Relaxed structures from a DFT study of interstitial F at the 1/2⟨111⟩ screw dislocation in Mo (Im-3m)

They can include metastable forms and reference structures, such as a clean host or a free molecule. Learned potentials proposed many of the starting structures, and made any amorphous part.

The defect in the dipole's cell (FMo693), relaxed in PBEsol with the first 486 atoms held:
694
Lattice="26.8772 -24.396 1.3538 26.8772 24.396 -1.3538 0 0 8.1315" pbc="T T T"
Mo 27.551 21.079 -1.038
Mo 37.763 12.198 -0.619
Mo 18.612 9.994 -0.378
Mo 33.944 9.976 -0.445
Mo 33.944 14.419 -0.445
Mo 18.619 5.584 -0.28
Mo 22.465 7.778 -0.258
Mo 30.125 7.75 -0.296
Mo 26.304 9.98 -0.275
Mo 22.466 12.197 -0.3
Mo 30.128 12.197 -0.337
Mo 26.304 14.414 -0.275
Mo 22.464 16.616 -0.258
Mo 30.125 16.645 -0.294
Mo 26.291 5.543 -0.197
Mo 26.291 18.851 -0.195
Mo 30.104 21.093 -0.162
Mo 18.591 1.157 -0.052
Mo 9.552 3.385 -0.087
Mo 22.445 3.35 -0.132
Mo 26.25 1.105 -0.048
Mo 26.25 23.29 -0.046
Mo 9.573 7.785 0.066
Mo 18.54 -3.298 0.217
Mo 14.756 -1.093 0.219
Mo 13.46 5.582 0.335
Mo 13.452 9.99 0.295
Mo 36.489 9.981 0.348
Mo 36.489 14.414 0.348
Mo 4.481 -1.073 0.375
Mo 50.574 -1.123 0.409
Mo 14.707 -5.544 0.492
Mo 8.275 1.167 0.533
Mo 17.328 7.789 0.514
Mo 32.672 7.75 0.537
Mo 17.321 12.197 0.467
Mo 32.672 12.197 0.495
Mo 32.671 16.646 0.538
Mo 4.43 3.369 0.609
Mo 21.183 9.991 0.593
Mo 28.854 9.975 0.601
Mo 25.027 12.197 0.622
Mo 21.183 14.403 0.593
Mo 28.854 14.42 0.602
Mo 10.887 -7.77 0.749
Mo 13.476 1.164 0.683
Mo 17.332 3.379 0.684
Mo 28.844 5.531 0.683
Mo 21.181 5.573 0.682
Mo 25.023 7.767 0.661
Mo 25.022 16.627 0.661
Mo 28.843 18.864 0.685
Mo 10.882 -3.336 0.824
Mo 24.998 3.333 0.777
Mo 8.274 5.585 0.841
Mo 24.997 21.062 0.779
Mo 24.946 -1.106 0.948
Mo 21.143 1.14 0.86
Mo 7.066 -5.528 0.996
Mo 17.288 -1.068 1.019
Mo 24.905 -18.852 1.096
Mo 24.905 -5.544 1.097
Mo 21.092 -3.304 1.065
Mo 12.16 3.405 1.129
Mo 12.16 7.783 1.13
Mo 39.037 9.986 1.128
Mo 32.578 -18.811 1.182
Mo 21.071 -16.646 1.194
Mo 28.732 -16.617 1.158
Mo 24.893 -14.415 1.175
Mo 21.069 -12.198 1.237
Mo 28.731 -12.198 1.2
Mo 24.893 -9.98 1.175
Mo 21.071 -7.75 1.196
Mo 28.732 -7.779 1.159
Mo 7.031 -1.067 1.238
Mo 17.253 -14.42 1.345
Mo 32.585 -14.402 1.279
Mo 17.252 -9.977 1.346
Mo 17.254 -5.528 1.26
Mo 16.033 9.992 1.327
Mo 35.216 12.198 1.302
Mo 35.217 16.638 1.335
Mo 13.438 -3.337 1.432
Mo 3.176 1.141 1.397
Mo 16.046 5.584 1.418
Mo 31.4 9.973 1.448
Mo 31.4 14.422 1.449
Mo 13.434 -12.198 1.52
Mo 13.433 -7.771 1.506
Mo 19.9 7.787 1.502
Mo 23.747 9.985 1.53
Mo 19.897 12.197 1.456
Mo 27.58 12.197 1.513
Mo 23.747 14.409 1.53
Mo 31.394 18.871 1.538
Mo 10.846 1.166 1.581
Mo 6.988 3.379 1.576
Mo 19.891 3.368 1.649
Mo 23.737 5.558 1.61
Mo 27.576 7.757 1.552
Mo 27.576 16.637 1.553
Mo 23.736 18.836 1.611
Mo 16.045 1.166 1.726
Mo 27.551 3.316 1.671
Mo 27.551 21.079 1.672
Mo 27.5 -23.273 1.845
Mo 9.613 -5.544 1.763
Mo 27.5 -1.123 1.845
Mo 23.697 1.122 1.766
Mo 23.645 -21.079 1.938
Mo 23.645 -3.317 1.94
Mo 19.838 -1.074 1.882
Mo 10.861 5.582 1.923
Mo 41.585 9.981 1.909
Mo 27.46 -18.837 2
Mo 27.46 -5.559 2.001
Mo 5.78 -3.297 2.04
Mo 9.564 -1.092 2.039
Mo 23.621 -16.638 2.058
Mo 31.297 -16.608 2.109
Mo 27.449 -14.409 2.081
Mo 23.616 -12.198 2.098
Mo 27.449 -9.986 2.081
Mo 23.62 -7.758 2.059
Mo 19.802 -5.525 2.075
Mo 15.989 -3.308 2.129
Mo 37.763 12.198 2.091
Mo 19.796 -14.423 2.162
Mo 31.3 -12.198 2.155
Mo 19.796 -9.974 2.163
Mo 1.927 -1.089 2.201
Mo 14.747 7.785 2.193
Mo 35.164 -14.403 2.285
Mo 15.981 -12.198 2.309
Mo 15.98 -7.759 2.277
Mo 51.823 1.105 2.303
Mo 5.729 1.157 2.31
Mo 14.768 3.384 2.347
Mo 18.612 9.994 2.332
Mo 33.944 9.976 2.265
Mo 33.944 14.419 2.266
Mo 18.619 5.584 2.431
Mo 30.125 7.75 2.415
Mo 26.304 9.98 2.436
Mo 22.466 12.197 2.411
Mo 30.128 12.197 2.373
Mo 26.304 14.414 2.436
Mo 30.125 16.645 2.417
Mo 12.16 -9.986 2.483
Mo 12.16 -5.555 2.483
Mo 12.159 -1.109 2.486
Mo 26.291 5.543 2.514
Mo 22.465 7.778 2.452
Mo 22.464 16.616 2.452
Mo 26.291 18.851 2.515
Mo 30.104 21.093 2.549
Mo 9.552 3.385 2.624
Mo 22.445 3.35 2.579
Mo 26.25 1.105 2.663
Mo 18.591 1.157 2.659
Mo 26.25 23.29 2.665
Mo 26.199 -21.062 2.832
Mo 8.331 -3.307 2.838
Mo 26.198 -3.333 2.834
Mo 22.392 -1.089 2.766
Mo 9.573 7.785 2.777
Mo 22.353 -18.865 2.926
Mo 30.016 -18.822 2.929
Mo 26.174 -16.628 2.949
Mo 26.174 -7.768 2.95
Mo 22.352 -5.531 2.928
Mo 18.54 -3.298 2.928
Mo 14.756 -1.093 2.93
Mo 22.342 -14.42 3.009
Mo 30.013 -14.404 3.018
Mo 26.17 -12.198 2.989
Mo 22.342 -9.975 3.01
Mo 30.013 -9.992 3.018
Mo 13.46 5.582 3.046
Mo 13.452 9.99 3.005
Mo 18.525 -16.647 3.072
Mo 33.869 -16.606 3.099
Mo 18.525 -12.198 3.116
Mo 33.875 -12.198 3.144
Mo 18.525 -7.75 3.074
Mo 4.481 -1.073 3.086
Mo 50.574 -1.123 3.12
Mo 36.489 9.981 3.058
Mo 36.489 14.414 3.059
Mo 14.707 -5.544 3.203
Mo 8.275 1.167 3.243
Mo 17.328 7.789 3.224
Mo 32.672 7.75 3.247
Mo 17.321 12.197 3.178
Mo 32.672 12.197 3.205
Mo 32.671 16.646 3.249
Mo 37.745 -14.406 3.317
Mo 14.708 -9.982 3.263
Mo 4.43 3.369 3.32
Mo 21.183 9.991 3.303
Mo 28.854 9.975 3.312
Mo 25.027 12.197 3.332
Mo 21.183 14.403 3.303
Mo 28.854 14.42 3.313
Mo 13.476 1.164 3.394
Mo 17.332 3.379 3.394
Mo 28.844 5.531 3.393
Mo 21.181 5.573 3.393
Mo 25.023 7.767 3.371
Mo 25.022 16.627 3.372
Mo 28.844 18.864 3.396
Mo 10.887 -7.77 3.459
Mo 10.882 -3.336 3.535
Mo 24.998 3.333 3.488
Mo 24.997 21.062 3.489
Mo 21.143 1.14 3.571
Mo 8.274 5.585 3.552
Mo 28.753 -21.045 3.743
Mo 7.066 -5.528 3.707
Mo 17.288 -1.068 3.73
Mo 24.946 -1.106 3.658
Mo 24.905 -18.852 3.806
Mo 24.905 -5.544 3.808
Mo 21.092 -3.304 3.775
Mo 12.16 3.405 3.839
Mo 12.16 7.783 3.84
Mo 39.037 9.986 3.839
Mo 32.578 -18.811 3.893
Mo 21.071 -16.646 3.905
Mo 28.732 -16.617 3.869
Mo 24.893 -14.415 3.885
Mo 21.069 -12.198 3.948
Mo 28.731 -12.198 3.911
Mo 24.893 -9.98 3.886
Mo 21.071 -7.75 3.906
Mo 28.732 -7.779 3.869
Mo 7.031 -1.067 3.949
Mo 32.585 -14.402 3.989
Mo 17.254 -5.528 3.97
Mo 16.033 9.992 4.037
Mo 35.216 12.198 4.013
Mo 35.217 16.638 4.045
Mo 17.253 -14.42 4.055
Mo 17.253 -9.977 4.056
Mo 13.438 -3.337 4.143
Mo 3.176 1.141 4.108
Mo 16.046 5.584 4.129
Mo 13.434 -12.198 4.23
Mo 13.433 -7.771 4.217
Mo 19.9 7.787 4.213
Mo 23.747 9.985 4.24
Mo 31.4 9.973 4.158
Mo 19.897 12.197 4.166
Mo 27.58 12.197 4.223
Mo 23.747 14.409 4.24
Mo 31.4 14.422 4.159
Mo 31.394 18.871 4.248
Mo 10.846 1.166 4.292
Mo 6.988 3.379 4.286
Mo 23.737 5.558 4.321
Mo 27.576 7.757 4.262
Mo 27.576 16.637 4.264
Mo 23.736 18.836 4.321
Mo 16.045 1.166 4.437
Mo 27.551 3.316 4.381
Mo 19.891 3.368 4.359
Mo 27.551 21.079 4.383
Mo 9.613 -5.544 4.473
Mo 23.697 1.122 4.476
Mo 27.5 -23.273 4.556
Mo 23.645 -21.079 4.649
Mo 19.838 -1.074 4.593
Mo 27.5 -1.123 4.556
Mo 10.861 5.582 4.634
Mo 41.585 9.981 4.619
Mo 27.46 -18.837 4.71
Mo 27.46 -5.559 4.711
Mo 23.645 -3.317 4.651
Mo 9.564 -1.092 4.749
Mo 23.621 -16.638 4.768
Mo 31.297 -16.608 4.82
Mo 27.449 -14.409 4.792
Mo 23.616 -12.198 4.809
Mo 27.449 -9.986 4.792
Mo 23.62 -7.758 4.77
Mo 19.802 -5.525 4.785
Mo 5.78 -3.298 4.751
Mo 15.989 -3.308 4.839
Mo 37.763 12.198 4.802
Mo 19.796 -14.423 4.873
Mo 31.3 -12.198 4.865
Mo 19.796 -9.974 4.874
Mo 1.927 -1.089 4.911
Mo 14.747 7.785 4.903
Mo 35.164 -14.403 4.996
Mo 15.981 -12.198 5.019
Mo 15.98 -7.759 4.987
Mo 51.823 1.105 5.013
Mo 5.729 1.157 5.021
Mo 18.612 9.994 5.043
Mo 33.944 9.976 4.976
Mo 33.944 14.419 4.976
Mo 14.768 3.384 5.058
Mo 18.619 5.584 5.141
Mo 30.125 7.75 5.125
Mo 26.304 9.98 5.146
Mo 22.466 12.197 5.121
Mo 30.128 12.197 5.084
Mo 26.304 14.414 5.146
Mo 30.125 16.645 5.127
Mo 12.16 -9.986 5.193
Mo 12.16 -5.555 5.193
Mo 12.159 -1.109 5.196
Mo 26.291 5.543 5.224
Mo 22.465 7.778 5.163
Mo 22.464 16.616 5.163
Mo 26.291 18.851 5.226
Mo 9.552 3.385 5.334
Mo 22.445 3.35 5.289
Mo 30.104 21.093 5.259
Mo 26.25 1.105 5.373
Mo 18.591 1.157 5.369
Mo 26.25 23.29 5.375
Mo 26.199 -21.062 5.543
Mo 8.331 -3.307 5.549
Mo 26.198 -3.333 5.544
Mo 22.392 -1.089 5.476
Mo 9.573 7.785 5.487
Mo 22.353 -18.865 5.636
Mo 30.016 -18.822 5.64
Mo 22.352 -5.531 5.639
Mo 18.54 -3.298 5.638
Mo 14.756 -1.093 5.64
Mo 26.174 -16.628 5.66
Mo 22.342 -14.42 5.719
Mo 30.013 -14.404 5.729
Mo 26.17 -12.198 5.7
Mo 22.342 -9.975 5.72
Mo 30.013 -9.992 5.729
Mo 26.174 -7.768 5.661
Mo 13.452 9.99 5.716
Mo 18.525 -16.647 5.783
Mo 33.869 -16.606 5.809
Mo 18.525 -12.198 5.827
Mo 18.525 -7.75 5.785
Mo 4.481 -1.073 5.796
Mo 50.574 -1.123 5.83
Mo 13.46 5.582 5.756
Mo 36.489 9.981 5.769
Mo 36.489 14.414 5.769
Mo 33.875 -12.198 5.854
Mo 14.707 -5.544 5.913
Mo 17.328 7.789 5.935
Mo 17.321 12.197 5.888
Mo 32.672 12.197 5.916
Mo 37.745 -14.406 6.027
Mo 14.708 -9.982 5.973
Mo 8.275 1.167 5.954
Mo 4.43 3.369 6.03
Mo 32.672 7.75 5.958
Mo 21.183 9.991 6.014
Mo 28.854 9.975 6.022
Mo 25.027 12.197 6.043
Mo 21.183 14.403 6.014
Mo 28.854 14.42 6.024
Mo 32.671 16.646 5.96
Mo 13.476 1.164 6.105
Mo 17.332 3.379 6.105
Mo 28.844 5.531 6.104
Mo 21.181 5.573 6.103
Mo 25.023 7.767 6.082
Mo 25.022 16.627 6.083
Mo 28.844 18.864 6.107
Mo 10.887 -7.77 6.17
Mo 10.882 -3.336 6.245
Mo 24.998 3.333 6.198
Mo 24.997 21.062 6.2
Mo 21.143 1.14 6.281
Mo 8.274 5.585 6.262
Mo 7.066 -5.528 6.417
Mo 17.288 -1.068 6.44
Mo 24.946 -1.106 6.369
Mo 28.753 -21.045 6.454
Mo 24.905 -18.852 6.517
Mo 24.905 -5.544 6.518
Mo 21.092 -3.304 6.486
Mo 39.037 9.986 6.549
Mo 32.578 -18.811 6.603
Mo 21.071 -16.646 6.615
Mo 28.732 -16.617 6.579
Mo 24.893 -14.415 6.596
Mo 28.731 -12.198 6.621
Mo 24.893 -9.98 6.596
Mo 21.071 -7.75 6.617
Mo 28.732 -7.779 6.58
Mo 12.16 3.405 6.55
Mo 12.16 7.783 6.551
Mo 32.585 -14.402 6.7
Mo 21.069 -12.198 6.658
Mo 17.254 -5.528 6.681
Mo 7.031 -1.067 6.659
Mo 16.033 9.992 6.748
Mo 35.216 12.198 6.724
Mo 17.253 -14.42 6.766
Mo 17.253 -9.977 6.767
Mo 3.176 1.141 6.819
Mo 16.046 5.584 6.839
Mo 35.217 16.638 6.756
Mo 13.434 -12.198 6.941
Mo 13.433 -7.771 6.927
Mo 13.438 -3.337 6.854
Mo 19.9 7.787 6.924
Mo 31.4 9.973 6.869
Mo 19.897 12.197 6.877
Mo 27.58 12.197 6.934
Mo 31.4 14.422 6.87
Mo 10.846 1.166 7.003
Mo 6.988 3.379 6.997
Mo 23.737 5.558 7.032
Mo 27.576 7.757 6.973
Mo 23.747 9.985 6.951
Mo 23.747 14.409 6.951
Mo 27.576 16.637 6.974
Mo 23.736 18.836 7.032
Mo 31.394 18.871 6.959
Mo 16.045 1.166 7.148
Mo 27.551 3.316 7.092
Mo 19.891 3.368 7.07
Mo 9.613 -5.544 7.184
Mo 23.697 1.122 7.187
Mo 27.5 -23.273 7.266
Mo 19.838 -1.074 7.304
Mo 27.5 -1.123 7.266
Mo 10.861 5.582 7.345
Mo 41.585 9.981 7.329
Mo 23.645 -21.079 7.359
Mo 27.46 -18.837 7.421
Mo 27.46 -5.559 7.421
Mo 23.645 -3.317 7.361
Mo 23.621 -16.638 7.479
Mo 31.297 -16.608 7.53
Mo 27.449 -14.409 7.502
Mo 23.616 -12.198 7.519
Mo 27.449 -9.986 7.502
Mo 23.62 -7.758 7.48
Mo 19.802 -5.525 7.496
Mo 5.78 -3.297 7.462
Mo 15.989 -3.308 7.55
Mo 9.564 -1.092 7.46
Mo 19.796 -14.423 7.583
Mo 31.3 -12.198 7.575
Mo 19.796 -9.974 7.584
Mo 1.927 -1.089 7.622
Mo 14.747 7.785 7.614
Mo 35.164 -14.403 7.705
Mo 15.981 -12.198 7.729
Mo 15.98 -7.759 7.698
Mo 51.823 1.105 7.724
Mo 5.729 1.157 7.732
Mo 14.768 3.384 7.769
Mo 12.16 -9.986 7.904
Mo 12.16 -5.555 7.904
Mo 12.159 -1.109 7.907
Mo 22.392 -1.089 8.187
Mo 26.199 -21.062 8.253
Mo 22.353 -18.865 8.346
Mo 22.352 -5.531 8.349
Mo 8.33 -3.307 8.26
Mo 26.198 -3.333 8.254
Mo 30.016 -18.822 8.35
Mo 26.174 -16.628 8.37
Mo 22.342 -14.42 8.429
Mo 30.013 -14.404 8.439
Mo 26.17 -12.198 8.41
Mo 22.342 -9.975 8.43
Mo 30.013 -9.992 8.439
Mo 26.174 -7.768 8.371
Mo 18.525 -16.647 8.493
Mo 33.869 -16.606 8.519
Mo 18.525 -12.198 8.537
Mo 18.525 -7.75 8.495
Mo 33.875 -12.198 8.564
Mo 37.745 -14.406 8.737
Mo 14.708 -9.982 8.684
Mo 28.753 -21.045 9.164
Mo 14.742 12.195 -0.548
Mo 18.614 14.398 -0.373
Mo 30.102 3.306 -0.172
Mo 44.136 5.534 -0.086
Mo 37.69 -1.14 0.105
Mo 40.321 3.348 0.097
Mo 40.311 7.772 0.154
Mo 46.771 -3.369 0.31
Mo 42.96 -1.15 0.447
Mo 36.488 5.551 0.399
Mo 46.723 1.078 0.544
Mo 37.743 -9.998 0.602
Mo 37.732 -5.603 0.557
Mo 36.448 1.087 0.64
Mo 32.652 3.303 0.667
Mo 46.683 5.527 0.725
Mo 21.183 18.82 0.69
Mo 41.632 -7.796 0.842
Mo 28.803 1.089 0.839
Mo 42.873 3.32 0.793
Mo 32.602 -1.155 0.918
Mo 42.858 7.76 0.926
Mo 28.751 -3.35 1.026
Mo 45.501 -5.589 1.09
Mo 41.676 -3.398 1.053
Mo 39.038 1.144 1.129
Mo 39.036 5.561 1.128
Mo 32.57 -5.589 1.161
Mo 36.418 -3.392 1.2
Mo 49.322 -3.351 1.228
Mo 32.583 -9.997 1.273
Mo 45.485 -1.155 1.338
Mo 35.215 7.761 1.33
Mo 16.036 14.399 1.331
Mo 36.454 -12.201 1.448
Mo 36.438 -7.802 1.408
Mo 49.272 1.09 1.417
Mo 35.203 3.317 1.46
Mo 31.392 5.528 1.53
Mo 19.903 16.605 1.508
Mo 41.64 1.118 1.625
Mo 45.422 3.304 1.589
Mo 40.33 -9.998 1.65
Mo 40.356 -5.619 1.712
Mo 31.355 1.079 1.709
Mo 35.141 -1.157 1.821
Mo 44.213 -7.796 1.877
Mo 31.302 -3.371 1.942
Mo 41.585 5.55 1.858
Mo 31.293 -7.79 2.102
Mo 44.219 -3.385 2.074
Mo 37.764 7.772 2.103
Mo 35.139 -5.597 2.164
Mo 48.022 -1.14 2.228
Mo 37.753 3.347 2.161
Mo 14.742 12.195 2.163
Mo 35.16 -9.997 2.278
Mo 40.384 -1.121 2.254
Mo 33.939 5.532 2.342
Mo 18.614 14.399 2.338
Mo 44.173 1.076 2.409
Mo 47.972 3.305 2.426
Mo 39.037 -12.202 2.482
Mo 39.036 -7.797 2.481
Mo 39.036 -3.432 2.477
Mo 30.102 3.306 2.539
Mo 33.901 1.076 2.556
Mo 44.135 5.532 2.625
Mo 30.052 -1.139 2.737
Mo 37.69 -1.122 2.713
Mo 42.935 -5.597 2.797
Mo 40.321 3.346 2.806
Mo 30.013 -5.575 2.921
Mo 33.854 -3.384 2.889
Mo 40.311 7.772 2.863
Mo 46.771 -3.372 3.022
Mo 33.86 -7.796 3.085
Mo 42.934 -1.158 3.143
Mo 36.488 5.551 3.109
Mo 37.718 -5.618 3.249
Mo 37.744 -9.998 3.313
Mo 36.434 1.118 3.34
Mo 46.72 1.078 3.256
Mo 32.652 3.305 3.376
Mo 46.682 5.527 3.435
Mo 21.183 18.82 3.401
Mo 28.803 1.089 3.549
Mo 42.87 3.317 3.505
Mo 41.635 -7.803 3.554
Mo 32.589 -1.154 3.627
Mo 42.859 7.76 3.637
Mo 28.751 -3.35 3.737
Mo 45.503 -5.59 3.801
Mo 41.655 -3.393 3.761
Mo 39.034 1.145 3.838
Mo 39.037 5.561 3.839
Mo 32.571 -5.588 3.873
Mo 36.397 -3.397 3.907
Mo 49.322 -3.351 3.938
Mo 32.582 -9.997 3.984
Mo 45.472 -1.156 4.046
Mo 35.216 7.761 4.041
Mo 16.036 14.398 4.044
Mo 36.442 -7.796 4.121
Mo 49.271 1.089 4.127
Mo 36.454 -12.201 4.158
Mo 35.201 3.32 4.173
Mo 31.391 5.528 4.241
Mo 19.904 16.605 4.22
Mo 41.626 1.087 4.325
Mo 45.421 3.302 4.298
Mo 40.33 -9.998 4.361
Mo 40.34 -5.603 4.403
Mo 31.351 1.078 4.421
Mo 35.115 -1.149 4.518
Mo 44.211 -7.795 4.588
Mo 41.585 5.55 4.567
Mo 31.303 -3.368 4.654
Mo 31.292 -7.79 4.813
Mo 44.214 -3.38 4.777
Mo 37.764 7.773 4.813
Mo 35.142 -5.597 4.874
Mo 40.384 -1.137 4.862
Mo 48.023 -1.14 4.937
Mo 37.752 3.349 4.869
Mo 14.742 12.194 4.873
Mo 35.16 -9.999 4.988
Mo 18.614 14.399 5.048
Mo 38.966 -3.518 5.074
Mo 44.167 1.074 5.116
Mo 47.971 3.305 5.137
Mo 33.938 5.534 5.052
Mo 39.037 -12.201 5.193
Mo 39.037 -7.796 5.189
Mo 30.102 3.306 5.249
Mo 37.538 -1 5.293
Mo 33.892 1.081 5.267
Mo 44.134 5.531 5.335
Mo 30.05 -1.139 5.45
Mo 42.933 -5.595 5.502
Mo 40.313 3.341 5.511
Mo 30.014 -5.575 5.631
Mo 33.855 -3.383 5.602
Mo 40.31 7.772 5.574
Mo 46.77 -3.37 5.732
Mo 33.862 -7.796 5.796
Mo 36.488 5.551 5.821
Mo 42.929 -1.165 5.854
Mo 37.743 -9.998 6.023
Mo 37.725 -5.605 5.977
Mo 46.719 1.076 5.964
Mo 36.423 1.129 6.061
Mo 32.648 3.307 6.088
Mo 46.683 5.527 6.145
Mo 21.182 18.82 6.11
Mo 42.874 3.32 6.21
Mo 41.629 -7.795 6.263
Mo 32.601 -1.155 6.344
Mo 28.803 1.09 6.26
Mo 42.858 7.76 6.347
Mo 28.751 -3.35 6.448
Mo 45.5 -5.588 6.511
Mo 41.67 -3.395 6.468
Mo 39.037 1.147 6.549
Mo 39.036 5.56 6.549
Mo 32.573 -5.587 6.584
Mo 36.402 -3.395 6.624
Mo 49.322 -3.351 6.648
F 39.035 -1.916 6.552
Mo 32.583 -9.996 6.694
Mo 36.444 -7.794 6.83
Mo 45.473 -1.156 6.752
Mo 49.271 1.089 6.837
Mo 35.216 7.761 6.752
Mo 16.036 14.396 6.753
Mo 36.454 -12.201 6.869
Mo 35.2 3.32 6.887
Mo 19.904 16.605 6.929
Mo 41.65 1.128 7.036
Mo 45.425 3.306 7.008
Mo 31.391 5.528 6.952
Mo 40.33 -9.998 7.071
Mo 40.347 -5.606 7.114
Mo 31.355 1.077 7.132
Mo 35.147 -1.165 7.242
Mo 44.211 -7.796 7.297
Mo 41.586 5.55 7.277
Mo 31.303 -3.369 7.364
Mo 31.292 -7.79 7.522
Mo 44.218 -3.384 7.493
Mo 37.764 7.773 7.524
Mo 35.14 -5.594 7.59
Mo 48.025 -1.14 7.646
Mo 37.761 3.342 7.588
Mo 35.16 -9.998 7.697
Mo 40.537 -1.001 7.805
Mo 44.182 1.08 7.829
Mo 47.972 3.305 7.847
Mo 33.94 5.531 7.762
Mo 39.037 -12.202 7.903
Mo 39.036 -7.797 7.904
Mo 39.106 -3.524 8.014
Mo 33.907 1.075 7.98
Mo 42.931 -5.598 8.219
Mo 30.052 -1.139 8.159
Mo 30.013 -5.575 8.341
Mo 33.859 -3.38 8.317
Mo 33.862 -7.795 8.506
